Relaxed structures from a DFT study of these cases:
- an O vacancy near the interface of amorphous HfO2 on amorphous InGaZn4O7
- an O vacancy with added H near the interface of amorphous HfO2 on amorphous InGaZn4O7

They can include metastable forms and reference structures, such as a clean host or a free molecule. Learned potentials proposed many of the starting structures, and made any amorphous part.

A periodic cell (Ga11HHf40In11O156Zn44, charge +3), relaxed in r2SCAN:
263
Lattice="11 0 0 0 11 0 0 0 26.5684" pbc="T T T"
O 4.372 8.595 0.156
O 10.929 7.097 0.549
O 2.93 6.463 0.687
In 1.457 2.491 0.842
O 6.755 8.923 0.909
O 9.707 9.469 0.851
Zn 0.148 10.753 1.038
Zn 7.316 7.067 1.091
O 6.156 5.503 1.333
Zn 5.929 1.75 1.398
Zn 2.819 8.337 1.442
O 1.307 4.444 1.481
O 1.832 9.928 1.524
O 5.186 10.945 1.504
In 7.979 10.457 1.578
O 10.86 1.518 2.018
Zn 4.409 5.988 1.975
Zn 3.332 0.03 2.072
Zn 10.176 7.915 2.159
O 7.783 1.37 2.352
O 2.617 1.802 2.451
Zn 5.505 9.115 2.498
O 5.431 3.126 2.638
O 8.916 4.048 2.585
Zn 6.933 4.274 2.651
Ga 9.301 2.284 2.758
O 8.439 7.195 2.756
O 4.198 7.773 2.884
Zn 1.504 5.135 3.212
O 3.47 5.367 3.634
O 0.149 6.475 3.624
O 7.069 9.877 3.562
Zn 0.988 1.746 3.709
In 3.731 3.128 3.724
O 10.265 9.131 3.889
O 4.043 10.542 3.909
In 9.081 5.612 4.01
Zn 5.841 0.241 4.3
O 1.719 3.44 4.394
Zn 8.22 8.577 4.383
O 9.956 1.788 4.506
O 7.147 4.721 4.588
Ga 3.591 7.028 4.574
Ga 0.414 7.921 4.741
O 2.203 8.352 4.724
Zn 10.131 10.867 4.738
O 4.97 1.985 5.103
Ga 2.798 10.064 5.103
O 1.308 0.29 5.19
Zn 6.336 3.261 5.478
O 8.213 7.086 5.629
O 4.998 7.313 5.723
Zn 1.065 4.576 5.83
O 10.061 4.855 5.754
Zn 6.494 6.081 5.867
Zn 9.577 2.977 6.07
O 2.345 5.968 6.246
O 9.034 10.255 6.215
O 6.187 10.763 6.271
O 10.976 7.797 6.513
Zn 5.522 8.945 6.585
Zn 4.609 0.975 6.726
Ga 1.147 1.336 6.738
O 7.856 2.286 6.775
O 3.659 9.931 6.76
Ga 7.795 0.381 6.944
O 0.444 3 6.947
O 5.558 4.562 6.924
In 9.49 6.38 7.168
Zn 3.83 5.3 7.328
Zn 10.399 9.469 7.436
O 2.773 1.215 7.634
Zn 1.665 7.188 7.695
O 10.962 0.392 7.825
O 7.975 5.27 8.153
O 6.456 8.143 8.213
O 5.354 1.904 8.354
In 6.776 3.476 8.375
Ga 2.73 10.398 8.379
O 1.505 8.992 8.464
Zn 0.81 4.077 8.605
O 0.048 5.886 8.64
O 2.775 4.154 8.747
O 7.63 0.013 8.787
O 3.488 6.789 8.768
Zn 3.561 2.447 9.047
O 9.713 8.383 9.024
Zn 4.642 8.253 9.202
Zn 5.731 0.386 9.485
Ga 0.232 1.095 9.513
In 6.755 6.211 9.523
O 4.225 10.13 9.538
In 7.821 9.046 9.568
O 1.786 0.183 9.938
O 0.153 2.815 9.89
O 5.514 4.569 10.091
Zn 8.293 1.151 10.325
O 7.764 3.011 10.32
In 3.531 5.37 10.342
Ga 10.302 6.436 10.271
In 0.458 9.387 10.262
O 10 0.107 10.55
O 5.809 7.637 10.652
O 8.465 6.324 10.825
O 3.997 1.872 10.872
O 6.549 0.714 11.234
O 0.373 7.586 11.213
Zn 6.017 2.66 11.416
Zn 8.673 4.338 11.456
O 10.546 4.963 11.486
In 3.465 10.897 11.52
O 8.022 9.17 11.634
Zn 0.634 3.344 11.662
O 2.368 4.338 11.848
O 3.517 6.69 12.081
O 1.719 9.831 12.131
Ga 5.088 7.636 12.35
Zn 9.345 10.474 12.267
Zn 3.426 2.816 12.402
Zn 1.986 7.931 12.351
Zn 8.138 7.406 12.539
O 4.692 9.418 12.458
Zn 6.511 10.358 12.609
O 10.997 2.246 13.1
O 5.429 3.282 13.211
Zn 10.969 5.68 13.197
O 6.383 6.806 13.343
O 8.349 3.925 13.375
O 4.101 0.694 13.526
O 8.399 0.714 13.48
Zn 2.749 5.374 13.49
Ga 9.205 2.329 13.806
O 10.197 9.762 13.816
Zn 1.013 10.604 13.796
Zn 6.519 4.772 13.895
O 9.392 6.706 13.897
O 1.35 6.956 13.882
O 2.74 2.933 14.232
O 6.93 9.48 14.274
Zn 4.006 9.919 14.409
Zn 10.729 8.048 14.473
O 10.91 4.506 14.787
Hf 4.523 2.238 14.863
O 4.36 8.029 14.937
O 2.132 9.445 14.966
Hf 0.848 2.661 15.052
Hf 8.563 10.341 15.174
O 2.961 5.529 15.338
O 1.202 0.722 15.384
O 9.851 2.047 15.549
Hf 9.179 5.291 15.501
O 7.149 5.795 15.477
Hf 6.388 7.763 15.456
Hf 2.515 7.49 15.797
O 8.371 8.341 16.008
O 4.977 3.839 16.064
O 7.526 0.693 16.285
O 8.126 3.81 16.331
O 0.554 7.951 16.288
O 4.585 0.944 16.356
O 10.12 10.07 16.469
O 1.755 3.233 16.8
Hf 1.209 10.194 16.785
O 5.853 9.256 16.887
Hf 3.285 4.619 17.125
O 5.602 6.709 17.106
O 9.668 6.123 17.233
Hf 8.71 2.099 17.342
O 2.836 9 17.348
Hf 6.536 4.799 17.435
Hf 9.854 8.162 17.417
Hf 5.908 0.181 17.642
H 2.86 0.998 17.55
O 3.011 6.532 17.676
O 2.014 0.768 17.981
Hf 4.554 8.124 18.111
O 10.209 3.609 18.211
O 10.277 1.063 18.279
O 7.228 3.033 18.431
O 4.79 4.407 18.527
Hf 0.801 2.446 18.581
O 0.155 9.455 18.63
O 7.647 0.537 18.8
O 7.601 5.899 18.862
O 8.57 8.775 18.871
O 4.878 9.996 18.975
O 5.107 1.583 19.235
O 2.251 3.995 19.172
Hf 9.462 5.202 19.322
O 0.32 6.853 19.42
Hf 9.382 10.641 19.589
O 5.53 7.506 19.824
Hf 4.167 3.31 20.125
Hf 7.187 2.077 20.349
Hf 7.576 7.726 20.295
Hf 1.047 8.766 20.323
Hf 1.663 5.641 20.366
O 0.618 2.063 20.542
O 8.588 3.727 20.506
O 2.38 10.334 20.501
Hf 4.344 0.029 20.559
O 2.684 7.512 20.655
O 8.987 1.19 20.81
O 10.859 4.702 20.861
O 8.956 6.51 20.985
O 3.289 1.718 21.147
O 5.856 3.467 21.142
O 10.882 10.361 21.056
O 3.503 4.973 21.278
O 8.347 9.557 21.252
O 6.181 0.528 21.383
Hf 9.982 2.782 21.652
Hf 4.633 7.403 21.682
Hf 1.563 0.719 21.852
O 4.654 9.488 21.893
O 10.98 7.998 22.048
O 6.664 8.032 22.152
O 1.352 5.901 22.429
O 5.723 5.907 22.628
Hf 10.092 5.974 22.626
O 7.807 2.515 22.684
Hf 6.536 10.074 22.724
Hf 9.864 9.829 22.829
O 10.816 1.159 22.947
O 1.665 3.227 22.946
Hf 6.527 4.086 23.015
O 1.655 9.735 22.999
Hf 2.918 4.616 23.231
O 10.239 3.972 23.293
O 3.545 7.295 23.39
O 8.2 5.467 23.457
Hf 1.53 7.731 23.472
O 8.262 10.826 23.585
O 4.613 3.469 23.663
O 8.884 8.137 23.7
O 2.373 0.987 23.775
Hf 7.057 7.086 24.084
O 5.709 0.572 24.213
Hf 0.513 2.45 24.512
O 10.954 6.706 24.511
O 6.04 8.882 24.506
Hf 7.744 1.474 24.664
O 10.767 9.638 24.708
Hf 4.056 1.86 24.873
O 2.453 5.657 24.91
O 7.181 3.552 25.008
Zn 9.116 4.083 25.003
Hf 1.836 10.423 24.994
O 9.53 2.043 25.13
O 5.576 6.089 25.251
O 2.128 8.409 25.3
Hf 3.887 7.142 25.494
O 2.385 2.909 25.564
Hf 9.833 8.082 25.649
O 3.649 0.009 25.784
O 10.966 4.064 25.798
O 8.155 7.014 25.89
O 0.813 0.862 26.046
Hf 5.545 10.152 26.076
O 7.263 0.372 26.326
Zn 5.884 4.381 26.272
O 5.092 2.586 26.397
Hf 1.076 5.619 26.431

A periodic cell (Ga11HHf40In11O156Zn44, charge +1), relaxed in r2SCAN:
263
Lattice="11 0 0 0 11 0 0 0 26.5684" pbc="T T T"
O 4.432 8.635 0.091
O 2.983 6.483 0.639
O 10.972 7.136 0.564
In 1.462 2.56 0.839
O 6.804 8.986 0.893
O 9.727 9.507 0.896
Zn 0.135 10.824 1.031
Zn 7.343 7.12 1.102
O 6.185 5.558 1.313
O 1.898 10.008 1.281
Zn 5.899 1.825 1.442
Zn 2.877 8.39 1.367
O 5.199 0 1.502
O 1.31 4.515 1.482
In 7.997 10.533 1.587
Zn 4.414 5.975 1.941
O 10.837 1.595 2.017
Zn 3.335 0.086 2.07
Zn 10.152 7.92 2.185
O 7.772 1.458 2.319
O 2.609 1.861 2.46
Zn 5.552 9.169 2.454
O 5.356 3.275 2.583
O 8.876 4.131 2.681
Zn 6.903 4.372 2.702
Ga 9.278 2.369 2.778
O 8.406 7.255 2.791
O 4.261 7.816 2.794
Zn 1.45 5.179 3.247
O 3.431 5.445 3.619
O 7.042 9.958 3.578
Zn 0.965 1.83 3.696
In 3.701 3.213 3.745
O 0.075 6.48 3.671
O 10.254 9.152 3.919
O 3.962 10.556 3.934
In 9.012 5.701 4.131
Zn 5.753 0.221 4.362
O 1.689 3.51 4.449
Zn 8.178 8.656 4.434
O 9.921 1.858 4.514
Ga 3.682 7.118 4.477
O 2.18 8.315 4.53
O 7.055 4.864 4.636
Zn 10.101 10.921 4.7
Ga 0.392 7.923 4.777
O 1.242 0.281 5.049
O 4.993 2.038 5.025
Ga 2.711 10.019 5.1
Zn 6.322 3.344 5.467
O 8.235 7.181 5.681
O 5.024 7.367 5.689
Zn 0.964 4.626 5.942
O 9.978 4.918 5.876
Zn 9.496 3.029 6.102
Zn 6.492 6.122 6.106
O 8.872 10.391 6.11
O 2.234 5.989 6.408
O 5.974 10.831 6.373
Ga 1.145 1.322 6.607
O 0.043 7.903 6.573
Zn 5.333 8.972 6.725
Zn 4.639 1.283 6.764
O 7.71 2.39 6.753
O 3.283 9.504 6.801
Ga 7.649 0.473 6.937
O 0.379 2.933 6.943
O 5.316 4.465 6.896
In 9.427 6.53 7.331
Zn 10.143 9.52 7.346
O 2.814 1.127 7.365
Zn 3.658 5.227 7.464
Zn 1.864 7.51 7.625
O 0.148 0.199 7.696
O 7.597 5.474 7.984
O 6.333 8.294 8.316
Ga 2.599 10.4 8.343
In 6.557 3.594 8.418
O 5.176 1.977 8.539
Zn 0.606 3.836 8.73
O 10.676 5.542 8.739
O 9.379 8.345 8.746
O 7.664 0.225 8.757
O 2.57 4.056 8.946
O 3.48 6.82 8.856
O 1.477 8.996 8.859
Zn 3.285 2.277 9.216
Ga 0.183 0.881 9.417
Zn 4.614 8.295 9.377
O 4.168 10.194 9.456
Zn 5.732 0.455 9.572
In 6.716 6.373 9.63
O 2.004 0.718 9.768
O 10.65 2.546 9.833
In 7.678 9.281 9.779
O 5.311 4.806 10.076
In 10.914 8.888 10.309
O 7.343 3.077 10.418
In 3.262 5.45 10.444
O 10.075 10.826 10.38
Zn 8.223 1.31 10.455
Ga 10.264 5.849 10.481
O 6.013 7.929 10.819
O 8.414 6.051 10.903
O 0.513 7.059 11.099
O 6.833 10.936 11.107
O 4.034 1.912 11.159
In 3.227 10.833 11.315
Zn 5.562 3.269 11.375
O 8.897 8.821 11.484
Zn 8.416 4.188 11.691
O 10.427 4.49 11.736
Zn 10.695 2.542 11.817
O 1.516 9.734 11.91
O 2.275 4.563 12.122
O 3.689 6.772 12.127
Zn 2.056 7.898 12.184
Zn 9.295 10.597 12.231
O 9.01 1.573 12.32
Zn 2.681 2.675 12.302
O 4.489 9.591 12.413
Zn 8.308 7.337 12.55
Ga 5.142 7.861 12.511
O 1.068 1.74 12.932
Zn 6.234 10.782 12.924
Zn 0.528 5.449 13.082
O 5.195 3.987 13.2
O 6.538 7.032 13.417
O 8.236 4.122 13.616
Zn 3.508 5.167 13.583
Zn 0.952 10.81 13.659
O 1.379 7.116 13.81
O 4.762 0.687 13.857
Ga 7.972 2.204 13.916
O 9.573 6.651 13.881
O 10.144 9.963 13.858
Zn 6.555 5.107 14.005
O 7.111 9.629 14.241
O 3.086 2.916 14.295
Zn 10.724 8.136 14.328
Zn 4.015 10.043 14.409
Hf 4.982 2.437 14.744
O 0.01 4.257 14.654
O 4.462 8.126 14.687
O 2.16 9.712 14.852
Hf 1.202 2.666 14.966
O 9.277 1.561 15.212
Hf 9.315 5.219 15.334
Hf 8.683 10.415 15.332
O 3.065 5.693 15.418
O 0.953 0.844 15.549
Hf 2.541 7.661 15.476
Hf 6.484 7.879 15.524
O 7.311 5.953 15.638
O 5.176 3.974 16.066
O 8.404 8.425 16.112
O 0.617 8.026 16.165
O 8.225 3.813 16.317
O 7.395 0.574 16.466
O 4.562 1.196 16.524
O 10.18 10.061 16.601
O 1.952 3.271 16.748
Hf 1.268 10.279 16.841
O 5.78 9.233 16.927
H 3.694 1.261 16.978
O 5.415 6.669 17.035
O 9.839 6.079 17.101
Hf 8.74 2.079 17.242
Hf 3.427 4.675 17.186
O 2.885 8.824 17.19
Hf 6.662 4.793 17.431
Hf 10.012 8.093 17.428
Hf 5.908 0.14 17.786
O 2.037 0.728 17.976
O 10.332 3.558 18.062
Hf 4.482 8.011 18.195
O 10.226 1.068 18.276
O 2.984 6.3 18.279
O 7.285 2.935 18.386
Hf 0.955 2.326 18.496
O 4.937 4.32 18.543
O 0.294 9.439 18.641
O 7.748 5.914 18.783
O 8.729 8.726 18.91
O 7.594 0.383 18.962
O 4.809 9.914 19.037
O 2.379 3.847 19.157
Hf 9.641 5.153 19.192
O 5.149 1.525 19.294
O 0.327 6.872 19.343
Hf 9.436 10.634 19.585
O 5.652 7.449 19.825
Hf 4.233 3.263 20.128
Hf 1.874 5.702 20.099
Hf 7.694 7.682 20.286
Hf 7.272 2.055 20.372
O 8.723 3.696 20.401
Hf 1.098 8.788 20.356
O 0.721 2.003 20.488
Hf 4.404 0 20.633
O 2.788 7.595 20.615
O 2.438 10.332 20.574
O 0.03 4.681 20.715
O 9.064 1.178 20.83
O 9.052 6.437 20.948
O 5.941 3.475 21.123
O 10.937 10.37 21.06
O 3.386 1.696 21.242
O 3.589 5.005 21.204
O 8.416 9.55 21.288
O 6.249 0.524 21.431
Hf 10.119 2.784 21.547
Hf 4.733 7.409 21.675
Hf 1.629 0.728 21.878
O 4.758 9.468 21.935
O 0.013 8.022 22.06
O 6.763 8 22.142
O 1.436 5.961 22.319
Hf 10.249 5.934 22.502
O 5.778 5.916 22.639
O 7.854 2.552 22.652
Hf 6.682 10.042 22.707
O 10.87 1.182 22.93
O 1.741 3.245 22.924
Hf 9.952 9.89 22.863
Hf 6.574 4.103 22.999
Hf 2.957 4.673 23.148
O 1.658 9.763 23.055
O 10.334 3.975 23.195
O 3.607 7.324 23.367
O 8.309 5.505 23.452
Hf 1.584 7.74 23.467
O 4.647 3.509 23.633
O 8.342 10.908 23.564
O 2.369 1.014 23.834
O 8.89 8.277 23.772
Hf 7.151 7.101 24.099
O 5.765 0.622 24.231
Hf 0.569 2.477 24.49
O 10.99 6.746 24.481
O 6.128 8.916 24.492
Hf 7.786 1.525 24.646
O 2.479 5.697 24.846
O 10.799 9.715 24.779
Hf 4.09 1.91 24.86
Zn 9.175 4.157 24.904
O 7.219 3.593 24.98
O 9.577 2.121 25.092
Hf 1.874 10.443 25.084
O 5.641 6.123 25.245
O 2.161 8.406 25.304
Hf 3.949 7.162 25.458
O 2.428 2.954 25.581
O 0.018 4.125 25.744
Hf 9.879 8.124 25.656
O 3.713 0.058 25.774
O 8.216 7.027 25.915
Hf 5.609 10.209 26.036
O 0.828 0.933 26.062
O 7.335 0.402 26.305
Zn 5.943 4.414 26.267
O 5.138 2.626 26.384
Hf 1.117 5.672 26.401

A periodic cell (Ga11HHf40In11O156Zn44, charge +1), relaxed in r2SCAN:
263
Lattice="11 0 0 0 11 0 0 0 26.5684" pbc="T T T"
O 4.388 8.612 0.129
O 10.948 7.116 0.556
O 2.953 6.466 0.652
In 1.479 2.512 0.855
O 6.77 8.968 0.916
O 9.713 9.493 0.884
Zn 7.336 7.109 1.117
Zn 0.148 10.786 1.059
O 6.173 5.551 1.319
Zn 5.895 1.798 1.443
Zn 2.857 8.363 1.437
O 1.29 4.474 1.481
O 1.863 9.965 1.458
O 5.173 10.979 1.531
In 7.985 10.511 1.589
O 10.858 1.571 2.028
Zn 4.418 6.004 1.967
Zn 3.324 0.052 2.15
Zn 10.164 7.921 2.184
O 7.791 1.44 2.32
O 2.625 1.851 2.483
Zn 5.537 9.137 2.505
O 5.392 3.252 2.587
O 8.901 4.12 2.674
Zn 6.928 4.365 2.693
Ga 9.296 2.355 2.775
O 8.421 7.248 2.788
O 4.233 7.799 2.863
Zn 1.461 5.168 3.231
O 3.442 5.42 3.615
O 7.047 9.946 3.583
Zn 0.981 1.831 3.722
In 3.728 3.213 3.741
O 0.106 6.5 3.659
O 10.254 9.164 3.916
O 3.987 10.568 4.007
In 9.048 5.698 4.123
Zn 5.789 0.23 4.373
Zn 8.202 8.663 4.438
O 9.951 1.866 4.517
O 1.714 3.516 4.45
O 7.096 4.87 4.623
Ga 3.628 7.055 4.582
O 2.183 8.338 4.575
Zn 10.129 10.929 4.717
Ga 0.395 7.946 4.778
O 5.029 2.051 5.022
O 1.262 0.285 5.093
Ga 2.732 10.02 5.16
Zn 6.361 3.354 5.461
O 8.275 7.187 5.677
O 5.047 7.378 5.706
Zn 1.043 4.668 5.933
O 10.048 4.945 5.868
Zn 9.555 3.054 6.101
Zn 6.527 6.139 6.079
O 8.901 10.391 6.121
O 2.361 6.073 6.291
O 6.009 10.839 6.386
Ga 1.168 1.327 6.647
O 0.076 7.928 6.586
Zn 4.659 1.288 6.745
O 7.764 2.409 6.74
Zn 5.371 8.979 6.733
Ga 7.688 0.492 6.943
O 0.444 2.969 6.939
O 5.36 4.509 6.872
O 3.294 9.487 6.873
In 9.475 6.552 7.326
O 2.846 1.127 7.399
Zn 10.169 9.546 7.384
Zn 3.711 5.285 7.47
Zn 1.979 7.628 7.554
O 0.129 0.252 7.735
O 7.652 5.503 7.967
O 6.362 8.337 8.34
In 6.602 3.636 8.391
Ga 2.656 10.434 8.446
O 5.228 2.023 8.472
Zn 0.643 3.85 8.729
O 10.718 5.558 8.732
O 7.719 0.249 8.763
O 9.399 8.374 8.799
O 2.605 4.139 8.89
O 3.506 6.88 8.852
O 1.491 9.039 8.86
Zn 3.309 2.343 9.166
Zn 4.645 8.344 9.42
Zn 5.748 0.531 9.546
Ga 0.243 0.898 9.466
In 6.757 6.441 9.583
O 4.209 10.237 9.554
O 2.053 0.742 9.829
In 7.69 9.341 9.836
O 10.694 2.568 9.851
O 5.356 4.889 10.029
In 10.963 8.914 10.311
Zn 8.252 1.348 10.44
O 7.37 3.116 10.389
In 3.308 5.494 10.442
O 10.127 10.833 10.419
Ga 10.31 5.868 10.466
O 6.065 7.964 10.837
O 8.45 6.067 10.87
O 4.05 2.118 11.01
O 6.816 0.053 11.095
O 0.512 7.1 11.13
Zn 5.576 3.357 11.33
In 3.351 10.959 11.476
O 8.837 8.896 11.591
Zn 8.452 4.189 11.653
O 10.446 4.516 11.733
Zn 10.762 2.579 11.831
O 1.618 9.776 11.925
O 2.302 4.606 12.101
O 3.756 6.833 12.141
Zn 2.114 7.939 12.176
O 9.056 1.601 12.3
Zn 2.752 2.7 12.335
Zn 9.43 10.654 12.275
Zn 8.385 7.256 12.498
Ga 5.204 7.94 12.542
O 4.661 9.677 12.557
Zn 6.141 0.266 12.888
O 1.112 1.754 12.95
Zn 0.568 5.458 13.077
O 5.196 4 13.179
H 7.51 9.324 13.306
O 4.245 0.949 13.362
O 6.619 7.129 13.461
O 8.181 4.06 13.571
Zn 3.514 5.155 13.602
Zn 1.057 10.797 13.674
O 1.422 7.13 13.785
Ga 7.968 2.143 13.856
Zn 6.538 5.13 13.924
O 9.601 6.593 13.858
O 10.236 9.936 13.888
O 7.216 9.897 14.032
Zn 10.741 8.079 14.342
O 3.013 3.074 14.36
O 10.981 4.229 14.622
Zn 4.158 10.249 14.584
Hf 4.866 2.345 14.744
O 4.567 8.206 14.77
O 2.265 9.759 14.873
Hf 1.163 2.649 14.984
O 9.256 1.53 15.169
Hf 9.281 5.157 15.293
O 3.115 5.743 15.435
Hf 2.607 7.717 15.418
Hf 8.842 10.373 15.422
O 0.94 0.823 15.59
O 7.247 5.85 15.619
Hf 6.459 7.751 15.644
O 4.842 0.752 16.011
O 8.417 8.396 15.999
O 5.086 3.836 16.082
O 0.668 7.972 16.146
O 8.175 3.743 16.261
O 7.544 0.416 16.567
O 10.266 9.983 16.691
O 1.869 3.283 16.782
Hf 1.341 10.26 16.881
O 9.783 6.019 17.03
O 5.875 9.117 17.046
O 5.392 6.593 17.058
Hf 8.73 2.061 17.225
Hf 3.369 4.657 17.17
O 2.922 8.794 17.177
Hf 6.617 4.704 17.412
Hf 10.144 7.969 17.495
Hf 5.849 0.087 17.703
O 10.258 3.511 18.034
O 1.948 0.692 18.081
Hf 4.452 7.956 18.237
O 10.156 1.026 18.309
O 7.233 2.849 18.341
O 2.962 6.271 18.322
Hf 0.902 2.302 18.515
O 4.885 4.299 18.525
O 7.703 5.831 18.727
O 0.43 9.295 18.659
O 8.769 8.661 18.894
O 7.477 0.291 19.033
O 4.703 9.905 18.996
O 5.084 1.509 19.225
O 2.306 3.837 19.184
Hf 9.586 5.114 19.163
O 0.176 6.702 19.172
Hf 9.335 10.608 19.588
O 5.633 7.428 19.847
Hf 4.182 3.261 20.11
Hf 1.796 5.682 20.091
Hf 7.206 2.01 20.344
Hf 7.668 7.697 20.298
O 8.654 3.644 20.374
Hf 1.121 8.874 20.447
O 0.629 2.026 20.513
Hf 4.369 0.013 20.593
O 2.731 7.582 20.615
O 2.403 10.388 20.609
O 10.94 4.676 20.749
O 8.977 1.135 20.855
O 8.965 6.402 20.943
O 5.893 3.443 21.116
O 10.866 10.39 21.056
O 3.345 1.715 21.213
O 3.529 4.989 21.202
O 8.353 9.518 21.276
O 6.169 0.539 21.458
Hf 10.003 2.762 21.579
Hf 4.691 7.388 21.691
Hf 1.582 0.796 21.882
O 4.71 9.456 21.9
O 10.956 7.985 22.041
O 6.71 7.99 22.167
O 1.388 5.933 22.317
Hf 10.19 5.909 22.488
O 5.731 5.892 22.646
O 7.842 2.553 22.668
Hf 6.596 10.038 22.73
O 1.691 3.197 22.928
Hf 9.9 9.881 22.865
O 10.823 1.163 22.968
Hf 6.522 4.079 22.992
O 1.586 9.723 23.003
Hf 2.902 4.639 23.145
O 10.281 3.956 23.217
O 3.559 7.313 23.369
O 8.257 5.492 23.454
Hf 1.527 7.702 23.47
O 4.597 3.484 23.634
O 8.285 10.897 23.556
O 2.383 0.976 23.803
O 8.839 8.274 23.782
Hf 7.104 7.087 24.109
O 5.717 0.601 24.244
Hf 0.502 2.475 24.519
O 10.942 6.729 24.476
O 6.059 8.902 24.509
Hf 7.743 1.508 24.662
O 2.433 5.684 24.842
O 10.764 9.695 24.763
Hf 4.06 1.885 24.872
Zn 9.114 4.157 24.915
O 7.163 3.575 24.982
Hf 1.834 10.43 25.023
O 9.525 2.104 25.13
O 5.593 6.114 25.256
O 2.131 8.411 25.291
Hf 3.901 7.156 25.471
O 2.377 2.933 25.574
O 10.96 4.121 25.748
Hf 9.843 8.107 25.655
O 3.656 0.033 25.793
O 8.182 7.009 25.918
O 0.81 0.892 26.059
Hf 5.553 10.185 26.075
O 7.285 0.387 26.319
Zn 5.898 4.403 26.281
O 5.093 2.61 26.399
Hf 1.086 5.642 26.415
